Relaxed structures: Pnma SrZnO2(100) on P63/mmc WSe2(0001)

1 cell of SrZnO2(100) on 4 of WSe2(0001), with [010] along [11-20]; the film is strained by +1.0% and −1.0% in the plane and +0.2% along its normal. The learned potential PET-MAD placed the film on the substrate, for up to three pairs of terminations. DFT then relaxed up to 6 Å on each side of the interface, with the rest of the substrate held and the rest of the film rigid, and the same atoms of each slab alone.

The interface (28 O, 32 Se, 14 Sr, 16 W and 14 Zn atoms), relaxed in r2SCAN+rVV10:
104
Lattice="3.2993 0 0 0 11.4292 0 0 0 60.48" pbc="T T F"
Se 1.656 0.946 7.246
Se 0.006 3.803 7.246
Se 1.656 6.66 7.246
Se 0.006 9.518 7.246
W 0.004 1.898 8.91
W 1.653 4.755 8.91
W 0.004 7.613 8.91
W 1.653 10.47 8.91
Se 1.653 0.945 10.57
Se 0.004 3.803 10.57
Se 1.653 6.66 10.57
Se 0.004 9.517 10.57
Se 0 1.905 13.886
Se 1.65 4.762 13.886
Se 0 7.619 13.886
Se 1.65 10.477 13.886
W 1.65 0.952 15.552
W 0 3.81 15.552
W 1.65 6.667 15.552
W 0 9.524 15.552
Se 0 1.905 17.218
Se 1.65 4.762 17.218
Se 0 7.619 17.218
Se 1.65 10.477 17.218
Se 1.65 0.952 20.428
Se 0 3.81 20.428
Se 1.65 6.667 20.428
Se 0 9.524 20.428
W 0 1.905 22.094
W 1.65 4.762 22.094
W 0 7.619 22.094
W 1.65 10.477 22.094
Se 1.65 0.952 23.76
Se 0 3.81 23.76
Se 1.65 6.667 23.76
Se 0 9.524 23.76
Se 1.65 2.845 26.998
Se 0 5.716 27.008
Se 1.65 8.573 27.016
Se 0 11.406 27.017
W 0 1.883 28.658
W 1.65 4.75 28.664
W 0 7.628 28.677
W 1.65 10.466 28.691
Se 1.65 2.841 30.321
Se 0 5.713 30.309
Se 1.65 8.562 30.364
Se 0 11.425 30.355
Zn 0.003 5.488 32.94
O 1.652 4.413 32.969
Sr 0.002 2.503 33.478
O 0.002 6.816 34.195
O 1.652 1.218 34.582
Zn 0.002 8.303 35.393
Sr 1.652 5.611 35.647
O 0.002 3.627 35.746
O 1.652 9.337 35.804
Zn 1.652 2.579 36.071
Sr 0.002 11.288 36.058
O 0.002 6.929 36.998
O 1.652 1.336 37.521
Sr 1.652 8.372 38.327
Zn 0.003 5.652 38.468
O 0.002 10.316 38.616
O 1.652 4.6 38.744
Zn 1.652 11.347 38.933
Sr 0.002 2.63 39.012
O 0.003 7.074 39.848
O 1.651 1.169 40.42
Sr 1.652 5.618 41.254
Zn 0.002 8.33 41.331
O 0.002 3.646 41.509
O 1.652 9.361 41.657
Zn 1.652 2.615 41.834
Sr 0.003 11.331 41.913
O 0.002 6.886 42.748
O 1.653 1.362 43.319
Zn 0.002 5.632 44.233
Sr 1.652 8.344 44.155
O 0.002 10.316 44.419
O 1.652 4.6 44.547
Zn 1.652 11.347 44.736
Sr 0.002 2.63 44.815
O 0.003 7.074 45.651
O 1.651 1.169 46.223
Sr 1.652 5.618 47.057
Zn 0.002 8.33 47.133
O 0.002 3.646 47.312
O 1.652 9.361 47.459
Zn 1.652 2.615 47.637
Sr 0.002 11.316 47.755
O 0.001 6.907 48.543
O 1.649 1.319 49.074
Zn 0.004 5.673 50.003
Sr 1.652 8.395 50.037
O 1.653 4.618 50.328
O 0.003 10.351 50.291
Sr 0.001 2.625 50.445
Zn 1.653 11.389 50.716
O 0.003 7.016 51.502
O 1.648 1.474 51.884
Sr 1.655 5.716 52.608
Zn 1.655 2.799 53.16
O 0.004 3.85 53.269

The strained slab of Pnma SrZnO2(100) alone (28 O, 14 Sr and 14 Zn atoms), relaxed in r2SCAN+rVV10:
56
Lattice="3.2993 0 0 0 11.4292 0 0 0 33.6" pbc="T T F"
O 1.653 4.372 6.566
Zn 0.003 5.427 6.68
Sr 0.004 2.499 7.229
O 0.003 6.737 7.963
O 1.653 1.199 8.325
Zn 0.003 8.257 9.133
Sr 1.652 5.588 9.421
O 0.003 3.603 9.479
O 1.653 9.3 9.55
Zn 1.653 2.549 9.821
Sr 0.003 11.256 9.808
O 0.003 6.911 10.765
O 1.652 1.315 11.277
Sr 1.653 8.351 12.085
Zn 0.003 5.633 12.234
O 0.003 10.295 12.378
O 1.653 4.579 12.506
Zn 1.653 11.327 12.695
Sr 0.003 2.609 12.773
O 0.003 7.053 13.61
O 1.652 1.148 14.181
Sr 1.653 5.597 15.015
Zn 0.003 8.31 15.092
O 0.003 3.625 15.271
O 1.652 9.34 15.418
Zn 1.653 2.594 15.595
Sr 0.003 11.311 15.675
O 0.003 6.866 16.509
O 1.654 1.342 17.081
Sr 1.653 8.323 17.916
Zn 0.003 5.611 17.994
O 0.003 10.295 18.181
O 1.653 4.579 18.308
Zn 1.653 11.327 18.498
Sr 0.003 2.609 18.576
O 0.003 7.053 19.412
O 1.652 1.148 19.984
Sr 1.653 5.597 20.818
Zn 0.003 8.31 20.895
O 0.003 3.625 21.074
O 1.652 9.34 21.221
Zn 1.653 2.594 21.398
Sr 0.003 11.295 21.517
O 0.002 6.886 22.305
O 1.65 1.298 22.835
Zn 0.005 5.653 23.765
Sr 1.652 8.374 23.799
O 1.654 4.598 24.09
O 0.003 10.33 24.053
Sr 0.002 2.604 24.206
Zn 1.654 11.368 24.478
O 0.004 6.996 25.263
O 1.649 1.453 25.646
Sr 1.656 5.696 26.369
Zn 1.655 2.778 26.922
O 0.004 3.83 27.031

The interface (28 O, 32 Se, 14 Sr, 16 W and 14 Zn atoms), relaxed in r2SCAN+rVV10:
104
Lattice="3.2993 0 0 0 11.4292 0 0 0 60.48" pbc="T T F"
Se 1.656 0.946 7.178
Se 0.006 3.803 7.178
Se 1.656 6.66 7.178
Se 0.006 9.518 7.178
W 0.004 1.898 8.842
W 1.653 4.755 8.842
W 0.004 7.613 8.842
W 1.653 10.47 8.842
Se 1.653 0.945 10.502
Se 0.004 3.803 10.502
Se 1.653 6.66 10.502
Se 0.004 9.517 10.502
Se 0 1.905 13.818
Se 1.65 4.762 13.818
Se 0 7.619 13.818
Se 1.65 10.477 13.818
W 1.65 0.952 15.484
W 0 3.81 15.484
W 1.65 6.667 15.484
W 0 9.524 15.484
Se 0 1.905 17.151
Se 1.65 4.762 17.151
Se 0 7.619 17.151
Se 1.65 10.477 17.151
Se 1.65 0.952 20.36
Se 0 3.81 20.36
Se 1.65 6.667 20.36
Se 0 9.524 20.36
W 0 1.905 22.026
W 1.65 4.762 22.026
W 0 7.619 22.026
W 1.65 10.477 22.026
Se 1.65 0.952 23.692
Se 0 3.81 23.692
Se 1.65 6.667 23.692
Se 0 9.524 23.692
Se 3.243 1.879 26.984
Se 1.593 4.723 26.962
Se 3.243 7.609 26.955
Se 1.593 10.465 26.978
W 3.243 3.786 28.643
W 1.593 6.63 28.606
W 3.242 9.512 28.642
W 1.593 0.934 28.653
Se 3.242 1.886 30.324
Se 1.593 4.744 30.305
Se 3.241 7.589 30.265
Se 1.592 10.455 30.316
O 3.182 9.014 33.007
Sr 1.536 7.075 33.211
Zn 1.531 10.027 33.376
O 3.184 5.684 34.191
O 1.53 11.122 34.825
Sr 1.531 4.197 35.629
Zn 3.182 6.896 35.759
O 1.532 7.944 35.819
Zn 1.53 1.243 35.993
O 3.18 2.359 35.962
Sr 3.18 9.991 36.253
O 3.18 5.514 37.113
O 1.53 11.414 37.622
Zn 3.18 4.205 38.548
Sr 1.53 6.96 38.527
O 3.18 8.927 38.716
O 1.53 3.212 38.843
Zn 1.53 9.959 39.033
Sr 3.179 1.242 39.111
O 3.18 5.686 39.947
O 1.529 11.21 40.519
Sr 1.53 4.229 41.353
Zn 3.179 6.942 41.43
O 3.179 2.257 41.609
O 1.53 7.973 41.756
Zn 1.53 1.227 41.933
Sr 3.18 9.943 42.012
O 3.179 5.498 42.847
O 1.531 11.403 43.418
Zn 3.18 4.244 44.332
Sr 1.53 6.955 44.254
O 3.18 8.927 44.519
O 1.53 3.212 44.646
Zn 1.53 9.959 44.835
Sr 3.179 1.242 44.914
O 3.18 5.686 45.75
O 1.529 11.21 46.322
Sr 1.53 4.229 47.156
Zn 3.179 6.942 47.233
O 3.179 2.257 47.411
O 1.53 7.973 47.559
Zn 1.53 1.227 47.736
Sr 3.179 9.929 47.759
O 3.179 5.475 48.636
O 1.527 11.365 49.166
Sr 1.528 6.881 50.027
O 1.53 3.09 50.313
Zn 3.181 4.214 50.284
O 3.181 8.949 50.454
Zn 1.532 9.987 50.527
Sr 3.179 1.259 50.689
O 3.175 5.768 51.44
O 1.531 11.176 52.103
Zn 3.186 6.846 52.907
Sr 3.183 9.748 53.065
O 1.533 7.866 53.303

The strained slab of Pnma SrZnO2(100) alone (28 O, 14 Sr and 14 Zn atoms), relaxed in r2SCAN+rVV10:
56
Lattice="3.2993 0 0 0 11.4292 0 0 0 33.6" pbc="T T F"
O 3.173 9.024 6.612
Sr 1.523 7.136 6.906
Zn 1.524 10.037 7.021
O 3.173 5.702 7.839
O 1.522 11.113 8.487
Sr 1.522 4.197 9.278
Zn 3.173 6.89 9.427
O 1.523 7.943 9.46
O 3.172 2.364 9.618
Zn 1.523 1.241 9.65
Sr 3.172 9.996 9.912
O 3.172 5.511 10.775
O 1.523 11.412 11.285
Zn 3.173 4.196 12.206
Sr 1.523 6.953 12.196
O 3.172 8.92 12.378
O 1.523 3.205 12.506
Zn 1.523 9.952 12.695
Sr 3.172 1.234 12.773
O 3.173 5.679 13.61
O 1.522 11.203 14.181
Sr 1.523 4.222 15.015
Zn 3.172 6.935 15.092
O 3.172 2.25 15.271
O 1.522 7.966 15.418
Zn 1.523 1.22 15.596
Sr 3.173 9.936 15.675
O 3.172 5.491 16.509
O 1.524 11.396 17.081
Sr 1.523 6.948 17.916
Zn 3.173 4.237 17.994
O 3.172 8.92 18.181
O 1.523 3.205 18.308
Zn 1.523 9.952 18.498
Sr 3.172 1.234 18.576
O 3.173 5.679 19.412
O 1.522 11.203 19.984
Sr 1.523 4.222 20.818
Zn 3.172 6.935 20.895
O 3.172 2.25 21.074
O 1.522 7.966 21.221
Zn 1.523 1.22 21.398
Sr 3.172 9.922 21.421
O 3.171 5.468 22.299
O 1.52 11.358 22.828
Sr 1.521 6.874 23.689
Zn 3.174 4.207 23.946
O 1.523 3.083 23.975
O 3.174 8.942 24.116
Zn 1.525 9.98 24.19
Sr 3.171 1.252 24.351
O 3.168 5.761 25.103
O 1.524 11.169 25.766
Zn 3.179 6.839 26.57
Sr 3.176 9.741 26.727
O 1.526 7.859 26.966
